Relaxed structures: arsenene on Bi2Te3

In the stack, the two sheets are strained by up to about 3% to share a cell.

The stack (As26Bi18Te27), relaxed in r2SCAN+rVV10:
71
Lattice="12.9815 0 0 -6.4908 11.2424 0 0 0 26.5389" pbc="T T F"
Te 0.001 0 6.964
Te 4.327 0 6.96
Te -2.163 3.745 6.961
Te 2.16 3.748 6.961
Te 6.49 3.746 6.959
Te -4.325 7.497 6.96
Te 0 7.496 6.96
Te 4.326 7.497 6.96
Te 2.164 11.24 6.96
Bi 0.001 2.5 8.704
Bi 4.329 2.497 8.702
Bi 8.654 2.5 8.701
Bi -2.164 6.247 8.702
Bi 2.165 6.246 8.702
Bi 6.489 6.245 8.702
Bi -4.328 9.991 8.703
Bi 0 9.993 8.702
Bi 4.324 9.993 8.704
Te 2.165 1.25 10.787
Te 10.811 1.25 10.784
Te 6.483 1.251 10.775
Te 0.003 4.998 10.783
Te 4.331 5.003 10.769
Te 8.652 4.992 10.766
Te -2.162 8.737 10.781
Te 2.164 8.748 10.782
Te 6.495 8.741 10.777
Bi -2.167 3.758 12.842
Bi 2.172 3.752 12.84
Bi 8.652 7.489 12.849
Bi 6.486 11.238 12.835
Bi 8.646 0.002 12.853
Bi 6.493 3.749 12.851
Bi 0.001 7.498 12.863
Bi 4.323 7.491 12.852
Bi -2.157 11.235 12.85
Te 0.006 2.508 14.572
Te 4.34 2.49 14.597
Te 8.649 2.513 14.602
Te 6.486 6.241 14.61
Te -2.16 6.251 14.608
Te 2.173 6.25 14.608
Te -4.332 9.974 14.587
Te -0.003 9.989 14.615
Te 4.308 9.996 14.592
As 5.791 0.471 18.137
As 6.794 3.912 18.115
As 4.306 6.518 18.127
As 7.814 7.397 18.137
As -1.69 8.248 18.125
As 1.823 9.105 18.125
As 9.322 1.302 18.173
As 3.27 3.06 18.192
As -2.685 4.753 18.153
As 0.788 5.622 18.162
As 5.341 9.984 18.21
As -4.191 10.872 18.221
As -0.193 2.167 18.262
As 7.301 1.902 19.499
As 4.81 4.506 19.504
As 8.289 5.358 19.489
As -1.21 6.233 19.511
As 2.302 7.085 19.496
As 5.814 7.93 19.523
As -3.665 8.82 19.527
As -0.181 9.685 19.489
As 3.306 10.521 19.541
As 0.32 0.159 19.635
As 3.83 1.057 19.561
As 10.767 2.762 19.579
As 1.298 3.648 19.592
